Relaxed crystal structures

LaRhSb (Pnma), relaxed in r2SCAN:
{"group": "Pnma", "cell": {"a": 7.617, "b": 4.703, "c": 7.872}, "sites": [["La", "4c", 0.0182, 0.25, 0.6968], ["Rh", "4c", 0.307, 0.25, 0.4157], ["Sb", "4c", 0.184, 0.25, 0.0896]]}

LaRhSi (P213), relaxed in r2SCAN:
{"group": "P2_13", "cell": {"a": 6.393}, "sites": [["La", "4a", 0.1383, 0.1383, 0.1383], ["Rh", "4a", 0.4217, 0.4217, 0.4217], ["Si", "4a", 0.8405, 0.8405, 0.8405]]}

LaRhTe (Pnma), relaxed in r2SCAN:
{"group": "Pnma", "cell": {"a": 8.373, "b": 4.747, "c": 7.515}, "sites": [["La", "4c", 0.0087, 0.25, 0.7147], ["Rh", "4c", 0.2319, 0.25, 0.4543], ["Te", "4c", 0.2108, 0.25, 0.0984]]}

LaRhTe (P63mc), relaxed in r2SCAN:
{"group": "P6_3mc", "cell": {"a": 4.523, "c": 8.31}, "sites": [["La", "2a", 0, 0, 0], ["Rh", "2b", "1/3", "2/3", 0.286], ["Te", "2b", "1/3", "2/3", 0.7459]]}

LaRhTe (F-43m), relaxed in r2SCAN:
{"group": "F-43m", "cell": {"a": 6.741}, "sites": [["La", "4a", 0, 0, 0], ["Rh", "4c", 0.25, 0.25, 0.25], ["Te", "4b", 0.5, 0.5, 0.5]]}

LaRhTe (R3m), relaxed in r2SCAN:
{"group": "R3m", "cell": {"a": 4.566, "c": 37.528}, "sites": [["La", "3a", 0, 0, 0.3892], ["La", "3a", 0, 0, 0.4988], ["La", "3a", 0, 0, 0.6075], ["Rh", "3a", 0, 0, 0.6797], ["Rh", "3a", 0, 0, 0.1199], ["Rh", "3a", 0, 0, 0.8977], ["Te", "3a", 0, 0, 0.0004], ["Te", "3a", 0, 0, 0.777], ["Te", "3a", 0, 0, 0.2195]]}

LaRhTe (R3m), relaxed in r2SCAN:
{"group": "R3m", "cell": {"a": 4.547, "c": 62.523}, "sites": [["La", "3a", 0, 0, 0.3668], ["La", "3a", 0, 0, 0.433], ["La", "3a", 0, 0, 0.4991], ["La", "3a", 0, 0, 0.5652], ["La", "3a", 0, 0, 0.6307], ["Rh", "3a", 0, 0, 0.6741], ["Rh", "3a", 0, 0, 0.0714], ["Rh", "3a", 0, 0, 0.8044], ["Rh", "3a", 0, 0, 0.2042], ["Rh", "3a", 0, 0, 0.9379], ["Te", "3a", 0, 0, -0.0001], ["Te", "3a", 0, 0, 0.7329], ["Te", "3a", 0, 0, 0.1324], ["Te", "3a", 0, 0, 0.8652], ["Te", "3a", 0, 0, 0.2643]]}

LaRhGe (Pnma), relaxed in r2SCAN:
{"group": "Pnma", "cell": {"a": 7.579, "b": 4.59, "c": 7.044}, "sites": [["La", "4c", -0.0219, 0.25, 0.6723], ["Rh", "4c", 0.1372, 0.25, 0.0747], ["Ge", "4c", 0.3087, 0.25, 0.3901]]}

La2Rh2Cd (P4/mbm), relaxed in r2SCAN:
{"group": "P4/mbm", "cell": {"a": 7.727, "c": 3.902}, "sites": [["La", "4h", 0.1671, 0.6671, 0.5], ["Rh", "4g", 0.3614, 0.8614, 0], ["Cd", "2a", 0, 0, 0]]}

LaRhZn (Pnma), relaxed in r2SCAN:
{"group": "Pnma", "cell": {"a": 7.156, "b": 4.13, "c": 8.33}, "sites": [["La", "4c", 0.0399, 0.25, 0.6873], ["Rh", "4c", 0.259, 0.25, 0.3784], ["Zn", "4c", 0.1314, 0.25, 0.0596]]}

LaRhTe (P3m1), relaxed in r2SCAN:
{"group": "P3m1", "cell": {"a": 4.565, "c": 25.035}, "sites": [["La", "1b", "1/3", "2/3", 0.0831], ["La", "1b", "1/3", "2/3", 0.2477], ["La", "1b", "1/3", "2/3", 0.4121], ["La", "1b", "1/3", "2/3", 0.5751], ["La", "1c", "2/3", "1/3", 0.7475], ["La", "1c", "2/3", "1/3", 0.9105], ["Rh", "1c", "2/3", "1/3", 0.0188], ["Rh", "1a", 0, 0, 0.1785], ["Rh", "1c", "2/3", "1/3", 0.344], ["Rh", "1a", 0, 0, 0.5105], ["Rh", "1b", "1/3", "2/3", 0.6838], ["Rh", "1a", 0, 0, 0.8455], ["Te", "1a", 0, 0, -0.0001], ["Te", "1c", "2/3", "1/3", 0.1648], ["Te", "1a", 0, 0, 0.3294], ["Te", "1c", "2/3", "1/3", 0.4931], ["Te", "1a", 0, 0, 0.6644], ["Te", "1b", "1/3", "2/3", 0.8284]]}

LaRhTe (P63mc), relaxed in r2SCANh:
{"group": "P6_3mc", "cell": {"a": 4.514, "c": 8.284}, "sites": [["La", "2a", 0, 0, 0], ["Rh", "2b", "1/3", "2/3", 0.2843], ["Te", "2b", "1/3", "2/3", 0.7461]]}
